Relaxed structures from a DFT study of these cases:
- a single Au adatom on bare monoclinic HfO2(-111)
- a 2-atom Au cluster on bare monoclinic HfO2(-111)
- a 3-atom Au cluster on bare monoclinic HfO2(-111)
- a 4-atom Au cluster on bare monoclinic HfO2(-111)
- a 5-atom Au cluster on bare monoclinic HfO2(-111)
- a 6-atom Au cluster on bare monoclinic HfO2(-111)

They can include metastable forms and reference structures, such as a clean host or a free molecule. Learned potentials proposed many of the starting structures, and made any amorphous part.

A slab (Au3Hf36O72, net moment 1 μB), relaxed in r2SCAN+rVV10 with the first 36 atoms held:
111
Lattice="11.8704 0 0 -4.9449 11.0328 0 0 0 27.3" pbc="T T F"
O 7.924 3.174 2
O 2.319 6.852 2
O -3.286 10.529 2
O 10.59 0.416 2.448
O 4.985 4.093 2.448
O -0.62 7.771 2.448
O 4.385 0.5 2.553
O -1.22 4.177 2.553
O 5.045 7.855 2.553
O 8.164 0.628 2.949
Hf 9.442 2.306 2.904
O 2.559 4.306 2.949
Hf 3.837 5.984 2.904
O -3.046 7.983 2.949
Hf -1.768 9.662 2.904
O 1.771 1.988 3.136
O 8.036 5.665 3.136
O 2.431 9.343 3.136
Hf 3.79 2.556 3.16
Hf -1.815 6.234 3.16
Hf 4.451 9.911 3.16
Hf 6.25 0.095 3.445
Hf 0.579 0.316 3.425
Hf 0.645 3.772 3.445
Hf 6.844 3.994 3.425
Hf 6.91 7.45 3.445
Hf 1.239 7.671 3.425
O 5.826 2.098 3.943
O 0.221 5.776 3.943
O 6.486 9.454 3.943
O -0.571 2.208 4.154
O 5.695 5.886 4.154
O 0.09 9.564 4.154
O 8.513 3.06 4.492
O 2.908 6.738 4.492
O -2.697 10.416 4.492
O 3.733 2.884 5.133
O -1.873 6.572 5.135
O 4.396 10.247 5.126
O 6.63 0.184 5.495
O 1.032 3.849 5.501
O 7.298 7.528 5.502
O 0.23 0.264 5.736
O 6.495 3.943 5.726
O 0.885 7.62 5.732
Hf 5.479 2.021 6.032
Hf -0.126 5.709 6.031
Hf 6.16 9.379 6.045
O 4.208 0.43 6.222
O -1.388 4.105 6.202
O 4.883 7.781 6.221
Hf -0.288 2.241 6.28
Hf 5.974 5.918 6.276
Hf 0.376 9.605 6.283
Hf 8.539 3.532 6.484
O 4.026 5.351 6.549
Hf 2.93 7.216 6.492
Hf -2.682 10.862 6.519
O 9.64 1.682 6.575
O -1.56 9.03 6.575
Hf 8.368 0.077 6.73
Hf 2.769 3.761 6.738
Hf -2.842 7.456 6.759
O 2.422 9.194 7.038
O 1.766 1.824 7.068
O 8.025 5.515 7.059
O 7.22 1.927 7.277
O 1.612 5.602 7.275
O -3.983 9.274 7.294
O 4.533 2.916 7.634
O -1.095 6.563 7.64
O 5.144 10.254 7.603
O -0.246 2.728 8.298
O 5.971 6.3 8.305
O 0.426 10.11 8.287
O 8.826 3.579 8.609
O 3.234 7.232 8.609
O -2.408 10.92 8.675
O 8.04 0.004 8.833
O 2.427 3.678 8.823
O -3.195 7.35 8.837
Hf 1.443 1.742 9.295
Hf 7.608 2.003 9.332
Hf 7.703 5.435 9.29
Hf 1.996 5.671 9.33
Hf 2.052 9.146 9.354
O 0.159 0.116 9.503
Hf -3.599 9.342 9.478
Hf 4.484 3.245 9.603
Hf -1.13 6.893 9.61
O 0.896 7.452 9.628
O 6.277 8.794 9.616
Hf 5.108 10.561 9.574
O 6.511 3.8 9.677
O 5.712 1.486 9.826
O 0.098 5.128 9.839
Hf 5.016 7.159 9.837
Hf -1.221 3.475 9.857
Hf -0.528 10.832 9.893
O -1.56 8.903 10.035
O 9.48 1.628 10.217
O 3.863 5.284 10.232
O 3.305 1.724 10.267
O -2.342 5.324 10.31
O 3.915 9.018 10.33
O 0.333 2.629 10.814
O 6.592 6.282 10.808
O 1.009 9.975 10.785
Au 7.799 7.723 11.844
Au 1.017 1.127 12.161
Au -2.9 9.879 12.495

A slab (Au3Hf36O72, net moment 1 μB), relaxed in r2SCAN+rVV10 with the first 36 atoms held:
111
Lattice="11.8704 0 0 -4.9449 11.0328 0 0 0 27.3" pbc="T T F"
O 7.924 3.174 2
O 2.319 6.852 2
O -3.286 10.529 2
O 10.59 0.416 2.448
O 4.985 4.093 2.448
O -0.62 7.771 2.448
O 4.385 0.5 2.553
O -1.22 4.177 2.553
O 5.045 7.855 2.553
O 8.164 0.628 2.949
Hf 9.442 2.306 2.904
O 2.559 4.306 2.949
Hf 3.837 5.984 2.904
O -3.046 7.983 2.949
Hf -1.768 9.662 2.904
O 1.771 1.988 3.136
O 8.036 5.665 3.136
O 2.431 9.343 3.136
Hf 3.79 2.556 3.16
Hf -1.815 6.234 3.16
Hf 4.451 9.911 3.16
Hf 6.25 0.095 3.445
Hf 0.579 0.316 3.425
Hf 0.645 3.772 3.445
Hf 6.844 3.994 3.425
Hf 6.91 7.45 3.445
Hf 1.239 7.671 3.425
O 5.826 2.098 3.943
O 0.221 5.776 3.943
O 6.486 9.454 3.943
O -0.571 2.208 4.154
O 5.695 5.886 4.154
O 0.09 9.564 4.154
O 8.513 3.06 4.492
O 2.908 6.738 4.492
O -2.697 10.416 4.492
O 3.73 2.871 5.135
O -1.875 6.562 5.132
O 4.391 10.229 5.127
O 6.627 0.18 5.497
O 1.028 3.851 5.501
O 7.293 7.525 5.504
O 0.23 0.261 5.729
O 6.494 3.937 5.727
O 0.89 7.617 5.734
Hf 5.481 2.021 6.035
Hf -0.123 5.704 6.029
Hf 6.157 9.38 6.044
O -1.383 4.104 6.22
O 4.219 0.427 6.251
Hf -0.288 2.233 6.277
Hf 5.972 5.906 6.28
O 4.893 7.778 6.261
Hf 0.376 9.597 6.29
O 9.628 1.683 6.549
Hf 8.54 3.53 6.486
O 4.017 5.344 6.535
Hf 2.932 7.206 6.488
Hf -2.679 10.873 6.513
O -1.562 9.025 6.567
Hf 8.369 0.08 6.731
Hf 2.763 3.746 6.745
Hf -2.842 7.448 6.752
O 2.435 9.185 7.041
O 1.758 1.823 7.057
O 8.022 5.508 7.056
O 7.219 1.921 7.279
O 1.615 5.599 7.278
O -3.972 9.28 7.279
O 4.533 2.922 7.642
O -1.09 6.569 7.631
O 5.175 10.311 7.599
O -0.283 2.655 8.299
O 5.948 6.208 8.322
O 0.427 10.036 8.305
O 8.793 3.573 8.618
O 3.213 7.241 8.62
O -2.417 10.913 8.672
O 2.418 3.667 8.828
O -3.218 7.312 8.824
O 3.093 11.02 8.828
Hf 7.598 1.993 9.336
Hf 7.705 5.406 9.301
Hf 1.99 5.66 9.334
Hf 2.072 9.114 9.335
Hf 1.39 1.751 9.36
Hf -3.608 9.32 9.431
O 6.251 8.756 9.47
Hf 4.464 3.229 9.615
Hf -1.137 6.872 9.597
Hf 5.115 10.549 9.578
O 0.193 0.064 9.691
O 0.901 7.443 9.682
O 5.676 1.456 9.769
O 6.502 3.78 9.762
O 0.088 5.11 9.8
Hf 5.022 7.146 9.826
Hf -1.197 3.437 9.889
Hf -0.578 10.855 9.866
O -1.597 8.87 9.998
O 9.457 1.603 10.219
O 3.856 5.275 10.237
O 3.269 1.708 10.297
O -2.345 5.327 10.329
O 3.934 9.014 10.336
O 0.322 2.587 10.79
O 6.624 6.349 10.824
O 1.077 9.99 10.814
Au 7.634 7.929 11.837
Au -0.428 10.1 12.467
Au -2.985 9.972 12.652

A slab (Au3Hf36O72, net moment 1 μB), relaxed in r2SCAN+rVV10 with the first 36 atoms held:
111
Lattice="11.8704 0 0 -4.9449 11.0328 0 0 0 27.3" pbc="T T F"
O 7.924 3.174 2
O 2.319 6.852 2
O -3.286 10.529 2
O 10.59 0.416 2.448
O 4.985 4.093 2.448
O -0.62 7.771 2.448
O 4.385 0.5 2.553
O -1.22 4.177 2.553
O 5.045 7.855 2.553
O 8.164 0.628 2.949
Hf 9.442 2.306 2.904
O 2.559 4.306 2.949
Hf 3.837 5.984 2.904
O -3.046 7.983 2.949
Hf -1.768 9.662 2.904
O 1.771 1.988 3.136
O 8.036 5.665 3.136
O 2.431 9.343 3.136
Hf 3.79 2.556 3.16
Hf -1.815 6.234 3.16
Hf 4.451 9.911 3.16
Hf 6.25 0.095 3.445
Hf 0.579 0.316 3.425
Hf 0.645 3.772 3.445
Hf 6.844 3.994 3.425
Hf 6.91 7.45 3.445
Hf 1.239 7.671 3.425
O 5.826 2.098 3.943
O 0.221 5.776 3.943
O 6.486 9.454 3.943
O -0.571 2.208 4.154
O 5.695 5.886 4.154
O 0.09 9.564 4.154
O 8.513 3.06 4.492
O 2.908 6.738 4.492
O -2.697 10.416 4.492
O 3.737 2.899 5.133
O -1.866 6.585 5.128
O 4.397 10.248 5.131
O 6.641 0.177 5.498
O 1.035 3.855 5.498
O 7.296 7.54 5.499
O 0.227 0.266 5.729
O 6.49 3.945 5.735
O 0.888 7.622 5.736
Hf 5.487 2.027 6.027
Hf -0.118 5.704 6.039
Hf 6.145 9.38 6.032
O 4.212 0.428 6.18
O -1.391 4.105 6.179
O 4.873 7.785 6.205
Hf -0.286 2.249 6.274
Hf 5.979 5.929 6.293
Hf 0.37 9.6 6.278
Hf 8.538 3.546 6.499
Hf 2.932 7.194 6.5
Hf -2.673 10.897 6.493
O 9.643 1.679 6.576
O 4.041 5.349 6.579
O -1.561 9.032 6.599
Hf 8.379 0.093 6.733
Hf -2.839 7.429 6.742
Hf 2.762 3.761 6.752
O 1.759 1.841 7.047
O 8.021 5.525 7.044
O 2.432 9.187 7.055
O 7.22 1.928 7.276
O 1.62 5.598 7.272
O -3.991 9.284 7.28
O 4.511 2.868 7.638
O -1.139 6.519 7.632
O 5.181 10.255 7.636
O -0.261 2.742 8.283
O 6.007 6.409 8.307
O 0.441 10.151 8.278
O 8.836 3.572 8.612
O 3.247 7.256 8.642
O -2.367 10.928 8.612
O 8.036 0.01 8.821
O 2.421 3.693 8.843
O -3.174 7.372 8.843
Hf 1.4 1.815 9.347
Hf 7.622 2.01 9.33
O 0.823 7.515 9.326
Hf 2.124 9.109 9.259
Hf -3.607 9.37 9.329
Hf 7.662 5.472 9.357
Hf 2.007 5.699 9.377
O 0.231 0.131 9.622
Hf 4.49 3.194 9.603
O 6.501 3.775 9.644
Hf -1.148 6.914 9.605
Hf 5.136 10.61 9.604
O 0.09 5.189 9.83
O 6.362 8.85 9.849
Hf -0.57 10.847 9.83
O 5.723 1.438 9.867
Hf -1.195 3.506 9.873
Hf 5.074 7.174 9.93
O 4 5.191 10.116
O 9.485 1.615 10.22
O -1.726 8.991 10.215
O 3.272 1.666 10.315
O -2.34 5.362 10.322
O 3.936 9.098 10.298
O 0.328 2.632 10.774
O 6.615 6.3 10.796
O 0.972 9.909 10.799
Au 2.783 6.401 11.99
Au 0.91 8.344 12.155
Au 0.687 6.345 13.689

A slab (Au3Hf36O72, net moment 1 μB), relaxed in r2SCAN+rVV10 with the first 36 atoms held:
111
Lattice="11.8704 0 0 -4.9449 11.0328 0 0 0 27.3" pbc="T T F"
O 7.924 3.174 2
O 2.319 6.852 2
O -3.286 10.529 2
O 10.59 0.416 2.448
O 4.985 4.093 2.448
O -0.62 7.771 2.448
O 4.385 0.5 2.553
O -1.22 4.177 2.553
O 5.045 7.855 2.553
O 8.164 0.628 2.949
Hf 9.442 2.306 2.904
O 2.559 4.306 2.949
Hf 3.837 5.984 2.904
O -3.046 7.983 2.949
Hf -1.768 9.662 2.904
O 1.771 1.988 3.136
O 8.036 5.665 3.136
O 2.431 9.343 3.136
Hf 3.79 2.556 3.16
Hf -1.815 6.234 3.16
Hf 4.451 9.911 3.16
Hf 6.25 0.095 3.445
Hf 0.579 0.316 3.425
Hf 0.645 3.772 3.445
Hf 6.844 3.994 3.425
Hf 6.91 7.45 3.445
Hf 1.239 7.671 3.425
O 5.826 2.098 3.943
O 0.221 5.776 3.943
O 6.486 9.454 3.943
O -0.571 2.208 4.154
O 5.695 5.886 4.154
O 0.09 9.564 4.154
O 8.513 3.06 4.492
O 2.908 6.738 4.492
O -2.697 10.416 4.492
O 3.735 2.889 5.13
O -1.871 6.578 5.132
O 4.399 10.254 5.122
O 6.631 0.184 5.493
O 1.033 3.851 5.5
O 7.3 7.529 5.5
O 0.23 0.266 5.738
O 6.497 3.945 5.727
O 0.885 7.622 5.733
Hf 5.481 2.02 6.031
Hf -0.124 5.708 6.029
Hf 6.162 9.378 6.043
O 4.207 0.432 6.207
O -1.39 4.107 6.185
O 4.882 7.783 6.202
Hf -0.286 2.24 6.279
Hf 5.975 5.918 6.272
Hf 0.378 9.605 6.283
Hf 8.541 3.538 6.482
Hf 2.932 7.223 6.491
Hf -2.681 10.867 6.518
O 9.646 1.679 6.584
O 4.032 5.35 6.556
O -1.555 9.03 6.584
Hf 8.369 0.078 6.727
Hf 2.77 3.764 6.734
Hf -2.841 7.461 6.756
O 2.423 9.195 7.037
O 1.77 1.825 7.063
O 8.027 5.515 7.056
O 7.224 1.928 7.272
O 1.617 5.604 7.271
O -3.98 9.276 7.291
O 4.532 2.908 7.633
O -1.094 6.554 7.639
O 5.137 10.236 7.603
O -0.232 2.76 8.288
O 5.985 6.336 8.296
O 0.436 10.139 8.28
O 8.837 3.583 8.604
O 3.246 7.237 8.605
O -2.398 10.925 8.674
O 8.046 0.012 8.829
O 2.431 3.685 8.818
O -3.19 7.359 8.83
Hf 1.453 1.748 9.29
Hf 7.616 2.007 9.325
Hf 7.714 5.442 9.283
Hf 2.007 5.675 9.323
Hf 2.061 9.154 9.351
O 0.159 0.132 9.453
Hf -3.588 9.347 9.475
Hf 4.493 3.255 9.598
O 6.515 3.814 9.641
Hf -1.119 6.898 9.605
O 0.905 7.461 9.594
Hf 5.115 10.573 9.569
O 6.29 8.811 9.653
Hf 5.027 7.168 9.833
O 5.728 1.499 9.854
Hf -1.213 3.484 9.85
O 0.114 5.137 9.859
Hf -0.519 10.843 9.892
O -1.537 8.903 10.017
O 9.488 1.633 10.211
O 3.875 5.289 10.227
O 3.317 1.735 10.258
O -2.332 5.326 10.298
O 3.919 9.025 10.322
O 0.332 2.623 10.814
O 6.601 6.279 10.804
O 1.016 9.975 10.782
Au 7.847 7.698 11.834
Au 1.037 1.099 12.114
Au -2.838 9.875 12.41

A slab (Au3Hf36O72, net moment 1 μB), relaxed in r2SCAN+rVV10 with the first 36 atoms held:
111
Lattice="11.8704 0 0 -4.9449 11.0328 0 0 0 27.3" pbc="T T F"
O 7.924 3.174 2
O 2.319 6.852 2
O -3.286 10.529 2
O 10.59 0.416 2.448
O 4.985 4.093 2.448
O -0.62 7.771 2.448
O 4.385 0.5 2.553
O -1.22 4.177 2.553
O 5.045 7.855 2.553
O 8.164 0.628 2.949
Hf 9.442 2.306 2.904
O 2.559 4.306 2.949
Hf 3.837 5.984 2.904
O -3.046 7.983 2.949
Hf -1.768 9.662 2.904
O 1.771 1.988 3.136
O 8.036 5.665 3.136
O 2.431 9.343 3.136
Hf 3.79 2.556 3.16
Hf -1.815 6.234 3.16
Hf 4.451 9.911 3.16
Hf 6.25 0.095 3.445
Hf 0.579 0.316 3.425
Hf 0.645 3.772 3.445
Hf 6.844 3.994 3.425
Hf 6.91 7.45 3.445
Hf 1.239 7.671 3.425
O 5.826 2.098 3.943
O 0.221 5.776 3.943
O 6.486 9.454 3.943
O -0.571 2.208 4.154
O 5.695 5.886 4.154
O 0.09 9.564 4.154
O 8.513 3.06 4.492
O 2.908 6.738 4.492
O -2.697 10.416 4.492
O 3.735 2.888 5.13
O -1.871 6.579 5.131
O 4.398 10.254 5.122
O 6.631 0.184 5.493
O 1.034 3.851 5.499
O 7.301 7.529 5.499
O 0.229 0.266 5.738
O 6.496 3.944 5.728
O 0.885 7.622 5.734
Hf 5.482 2.019 6.03
Hf -0.124 5.707 6.028
Hf 6.162 9.377 6.042
O 4.207 0.433 6.209
O -1.389 4.107 6.188
O 4.883 7.783 6.205
Hf -0.285 2.239 6.278
Hf 5.977 5.917 6.272
Hf 0.379 9.605 6.283
Hf 8.541 3.538 6.481
Hf 2.932 7.222 6.491
Hf -2.68 10.868 6.518
O 9.647 1.68 6.586
O 4.032 5.349 6.557
O -1.554 9.03 6.584
Hf 8.369 0.079 6.727
Hf 2.77 3.764 6.735
Hf -2.841 7.461 6.755
O 2.424 9.195 7.035
O 1.77 1.824 7.063
O 8.028 5.515 7.055
O 7.224 1.928 7.273
O 1.617 5.604 7.271
O -3.979 9.276 7.29
O 4.534 2.907 7.634
O -1.094 6.552 7.639
O 5.139 10.239 7.603
O -0.234 2.755 8.289
O 5.985 6.329 8.296
O 0.438 10.138 8.28
O 8.836 3.583 8.604
O 3.247 7.237 8.605
O -2.399 10.926 8.674
O 8.046 0.011 8.83
O 2.43 3.684 8.818
O -3.19 7.358 8.829
Hf 1.453 1.747 9.292
Hf 7.617 2.007 9.326
Hf 7.715 5.439 9.282
Hf 2.007 5.674 9.323
Hf 2.061 9.152 9.351
O 0.16 0.129 9.463
Hf -3.587 9.346 9.474
Hf 4.494 3.253 9.598
O 6.516 3.813 9.645
Hf -1.119 6.897 9.603
O 0.906 7.46 9.597
O 6.289 8.807 9.646
Hf 5.114 10.57 9.569
Hf 5.028 7.166 9.832
O 5.728 1.497 9.851
Hf -1.212 3.484 9.851
O 0.114 5.137 9.859
Hf -0.518 10.841 9.891
O -1.538 8.902 10.02
O 9.488 1.634 10.211
O 3.875 5.289 10.225
O 3.317 1.734 10.258
O -2.332 5.327 10.299
O 3.92 9.025 10.324
O 0.332 2.623 10.814
O 6.606 6.283 10.803
O 1.014 9.97 10.782
Au 7.847 7.711 11.829
Au 1.04 1.102 12.116
Au -2.828 9.881 12.414

A slab (Au3Hf36O72, net moment 1 μB), relaxed in r2SCAN+rVV10 with the first 36 atoms held:
111
Lattice="11.8704 0 0 -4.9449 11.0328 0 0 0 27.3" pbc="T T F"
O 7.924 3.174 2
O 2.319 6.852 2
O -3.286 10.529 2
O 10.59 0.416 2.448
O 4.985 4.093 2.448
O -0.62 7.771 2.448
O 4.385 0.5 2.553
O -1.22 4.177 2.553
O 5.045 7.855 2.553
O 8.164 0.628 2.949
Hf 9.442 2.306 2.904
O 2.559 4.306 2.949
Hf 3.837 5.984 2.904
O -3.046 7.983 2.949
Hf -1.768 9.662 2.904
O 1.771 1.988 3.136
O 8.036 5.665 3.136
O 2.431 9.343 3.136
Hf 3.79 2.556 3.16
Hf -1.815 6.234 3.16
Hf 4.451 9.911 3.16
Hf 6.25 0.095 3.445
Hf 0.579 0.316 3.425
Hf 0.645 3.772 3.445
Hf 6.844 3.994 3.425
Hf 6.91 7.45 3.445
Hf 1.239 7.671 3.425
O 5.826 2.098 3.943
O 0.221 5.776 3.943
O 6.486 9.454 3.943
O -0.571 2.208 4.154
O 5.695 5.886 4.154
O 0.09 9.564 4.154
O 8.513 3.06 4.492
O 2.908 6.738 4.492
O -2.697 10.416 4.492
O 3.736 2.899 5.132
O -1.869 6.575 5.122
O 4.399 10.25 5.132
O 6.639 0.181 5.499
O 1.033 3.847 5.5
O 7.292 7.54 5.493
O 0.233 0.268 5.73
O 6.491 3.94 5.734
O 0.885 7.623 5.736
Hf 5.484 2.026 6.032
Hf -0.107 5.701 6.037
Hf 6.141 9.377 6.033
O 4.213 0.431 6.179
O -1.382 4.103 6.211
O 4.871 7.789 6.2
Hf -0.292 2.238 6.277
Hf 5.981 5.924 6.279
Hf 0.378 9.597 6.279
Hf 8.537 3.54 6.493
Hf 2.925 7.207 6.512
Hf -2.666 10.89 6.484
O 9.637 1.67 6.563
O 4.05 5.351 6.585
O -1.564 9.033 6.592
Hf 8.372 0.078 6.744
Hf 2.77 3.78 6.749
Hf -2.844 7.434 6.728
O 8.026 5.515 7.037
O 2.429 9.191 7.049
O 1.763 1.836 7.062
O 7.223 1.922 7.283
O 1.625 5.601 7.269
O -3.988 9.284 7.276
O 4.511 2.871 7.644
O -1.131 6.552 7.605
O 5.192 10.257 7.647
O -0.278 2.644 8.311
O 6.036 6.45 8.277
O 0.428 10.132 8.276
O 8.856 3.563 8.609
O 3.22 7.246 8.644
O -2.391 10.943 8.611
O 8.049 0.006 8.837
O 2.413 3.675 8.828
O -3.173 7.367 8.828
Hf 1.468 1.749 9.273
Hf 7.618 1.998 9.334
Hf 7.662 5.478 9.349
Hf 2.086 9.124 9.34
Hf -3.598 9.369 9.328
Hf 2.021 5.681 9.41
O 0.815 7.494 9.435
Hf 4.488 3.22 9.611
O 6.51 3.787 9.591
Hf -1.155 6.902 9.568
Hf 5.142 10.59 9.617
O 0.242 0.146 9.692
O 0.037 5.139 9.676
Hf -1.236 3.501 9.834
O 6.37 8.848 9.832
O 5.73 1.468 9.893
Hf 5.07 7.154 9.877
Hf -0.506 10.817 9.88
O 4.033 5.223 10.043
O 9.492 1.624 10.242
O -1.734 8.974 10.208
O 3.276 1.658 10.309
O -2.344 5.349 10.323
O 3.953 9.066 10.315
O 0.388 2.68 10.822
O 6.603 6.291 10.78
O 0.99 9.908 10.78
Au 1.629 3.925 11.924
Au 2.135 6.709 12.014
Au 3.53 4.876 13.325

A slab (Au3Hf36O72, net moment 1 μB), relaxed in r2SCAN+rVV10 with the first 36 atoms held:
111
Lattice="11.8704 0 0 -4.9449 11.0328 0 0 0 27.3" pbc="T T F"
O 7.924 3.174 2
O 2.319 6.852 2
O -3.286 10.529 2
O 10.59 0.416 2.448
O 4.985 4.093 2.448
O -0.62 7.771 2.448
O 4.385 0.5 2.553
O -1.22 4.177 2.553
O 5.045 7.855 2.553
O 8.164 0.628 2.949
Hf 9.442 2.306 2.904
O 2.559 4.306 2.949
Hf 3.837 5.984 2.904
O -3.046 7.983 2.949
Hf -1.768 9.662 2.904
O 1.771 1.988 3.136
O 8.036 5.665 3.136
O 2.431 9.343 3.136
Hf 3.79 2.556 3.16
Hf -1.815 6.234 3.16
Hf 4.451 9.911 3.16
Hf 6.25 0.095 3.445
Hf 0.579 0.316 3.425
Hf 0.645 3.772 3.445
Hf 6.844 3.994 3.425
Hf 6.91 7.45 3.445
Hf 1.239 7.671 3.425
O 5.826 2.098 3.943
O 0.221 5.776 3.943
O 6.486 9.454 3.943
O -0.571 2.208 4.154
O 5.695 5.886 4.154
O 0.09 9.564 4.154
O 8.513 3.06 4.492
O 2.908 6.738 4.492
O -2.697 10.416 4.492
O 3.742 2.906 5.129
O -1.866 6.59 5.126
O 4.399 10.251 5.13
O 6.642 0.178 5.497
O 1.032 3.853 5.496
O 7.298 7.54 5.498
O 0.228 0.266 5.731
O 6.493 3.946 5.737
O 0.889 7.626 5.735
Hf 5.489 2.026 6.027
Hf -0.121 5.707 6.043
Hf 6.147 9.378 6.032
O 4.21 0.433 6.167
O -1.391 4.107 6.176
O 4.873 7.787 6.193
Hf -0.285 2.245 6.27
Hf 5.982 5.928 6.289
Hf 0.369 9.599 6.277
Hf 8.54 3.55 6.498
Hf 2.933 7.2 6.496
Hf -2.671 10.903 6.491
O 9.645 1.676 6.577
O 4.049 5.349 6.59
O -1.558 9.034 6.607
Hf 8.38 0.093 6.731
Hf 2.764 3.763 6.743
Hf -2.833 7.43 6.746
O 1.763 1.843 7.044
O 8.023 5.524 7.048
O 2.433 9.189 7.054
O 7.223 1.925 7.275
O 1.631 5.598 7.253
O -3.988 9.283 7.281
O 4.512 2.862 7.64
O -1.143 6.52 7.632
O 5.181 10.247 7.64
O -0.259 2.736 8.276
O 6.023 6.438 8.298
O 0.449 10.183 8.268
O 8.843 3.571 8.61
O 3.255 7.261 8.638
O -2.366 10.94 8.609
O 8.037 0.01 8.822
O 2.423 3.699 8.834
O -3.163 7.377 8.854
Hf 1.405 1.82 9.344
Hf 7.625 2.009 9.326
O 0.828 7.522 9.257
Hf 2.127 9.114 9.252
Hf -3.607 9.377 9.326
Hf 7.676 5.477 9.353
Hf 2.015 5.699 9.355
O 0.229 0.141 9.612
Hf 4.495 3.213 9.6
O 6.505 3.784 9.612
Hf -1.137 6.92 9.625
Hf 5.136 10.61 9.607
O 0.09 5.181 9.765
Hf -0.567 10.867 9.818
O 5.732 1.452 9.892
Hf -1.19 3.51 9.859
Hf 5.083 7.17 9.917
O 6.367 8.856 9.869
O 4.002 5.205 10.118
O 9.485 1.61 10.218
O -1.731 9.016 10.211
O 3.277 1.681 10.306
O -2.334 5.355 10.323
O 3.934 9.088 10.3
O 0.334 2.646 10.774
O 6.616 6.289 10.791
O 0.956 9.896 10.798
Au 2.605 6.408 11.995
Au 0.608 8.223 11.998
Au 0.084 5.926 12.933

A slab (Au3Hf36O72, net moment 1 μB), relaxed in PBEsol with the first 36 atoms held:
111
Lattice="11.8704 0 0 -4.9449 11.0328 0 0 0 27.3" pbc="T T F"
O 7.924 3.174 2
O 2.319 6.852 2
O -3.286 10.529 2
O 10.59 0.416 2.448
O 4.985 4.093 2.448
O -0.62 7.771 2.448
O 4.385 0.5 2.553
O -1.22 4.177 2.553
O 5.045 7.855 2.553
O 8.164 0.628 2.949
Hf 9.442 2.306 2.904
O 2.559 4.306 2.949
Hf 3.837 5.984 2.904
O -3.046 7.983 2.949
Hf -1.768 9.662 2.904
O 1.771 1.988 3.136
O 8.036 5.665 3.136
O 2.431 9.343 3.136
Hf 3.79 2.556 3.16
Hf -1.815 6.234 3.16
Hf 4.451 9.911 3.16
Hf 6.25 0.095 3.445
Hf 0.579 0.316 3.425
Hf 0.645 3.772 3.445
Hf 6.844 3.994 3.425
Hf 6.91 7.45 3.445
Hf 1.239 7.671 3.425
O 5.826 2.098 3.943
O 0.221 5.776 3.943
O 6.486 9.454 3.943
O -0.571 2.208 4.154
O 5.695 5.886 4.154
O 0.09 9.564 4.154
O 8.513 3.06 4.492
O 2.908 6.738 4.492
O -2.697 10.416 4.492
O 3.734 2.887 5.13
O -1.873 6.574 5.131
O 4.398 10.251 5.121
O 6.628 0.185 5.492
O 1.031 3.852 5.498
O 7.298 7.528 5.498
O 0.231 0.264 5.734
O 6.498 3.944 5.723
O 0.886 7.62 5.729
Hf 5.477 2.015 6.024
Hf -0.128 5.703 6.023
Hf 6.16 9.372 6.037
O 4.203 0.43 6.21
O -1.393 4.103 6.187
O 4.879 7.78 6.202
Hf -0.284 2.241 6.277
Hf 5.977 5.919 6.27
Hf 0.379 9.607 6.279
Hf 8.535 3.535 6.482
Hf 2.926 7.218 6.49
Hf -2.687 10.862 6.519
O 9.647 1.68 6.584
O 4.033 5.35 6.56
O -1.554 9.03 6.581
Hf 8.369 0.08 6.728
Hf 2.77 3.765 6.738
Hf -2.841 7.464 6.758
O 2.418 9.194 7.035
O 1.765 1.823 7.063
O 8.022 5.514 7.058
O 7.224 1.926 7.268
O 1.617 5.6 7.269
O -3.982 9.271 7.289
O 4.531 2.909 7.626
O -1.094 6.557 7.633
O 5.134 10.234 7.596
O -0.232 2.761 8.287
O 5.984 6.345 8.294
O 0.433 10.14 8.277
O 8.832 3.585 8.605
O 3.241 7.235 8.604
O -2.401 10.921 8.673
O 8.042 0.01 8.825
O 2.428 3.68 8.817
O -3.189 7.359 8.827
Hf 1.45 1.739 9.289
Hf 7.616 2.007 9.319
Hf 7.713 5.44 9.278
Hf 2.006 5.672 9.32
Hf 2.055 9.147 9.342
O 0.153 0.126 9.439
Hf -3.588 9.346 9.481
Hf 4.491 3.251 9.589
O 6.511 3.813 9.633
Hf -1.122 6.892 9.599
O 0.9 7.455 9.591
Hf 5.108 10.57 9.56
O 6.286 8.811 9.651
Hf -1.214 3.478 9.846
Hf 5.023 7.168 9.829
O 5.729 1.5 9.86
O 0.113 5.133 9.863
Hf -0.52 10.839 9.889
O -1.538 8.899 10.025
O 9.483 1.63 10.204
O 3.319 1.728 10.247
O 3.875 5.286 10.214
O -2.331 5.321 10.287
O 3.915 9.024 10.31
O 0.32 2.608 10.818
O 6.591 6.266 10.805
O 1.014 9.97 10.776
Au 7.824 7.684 11.813
Au 1.04 1.082 12.083
Au -2.857 9.853 12.387
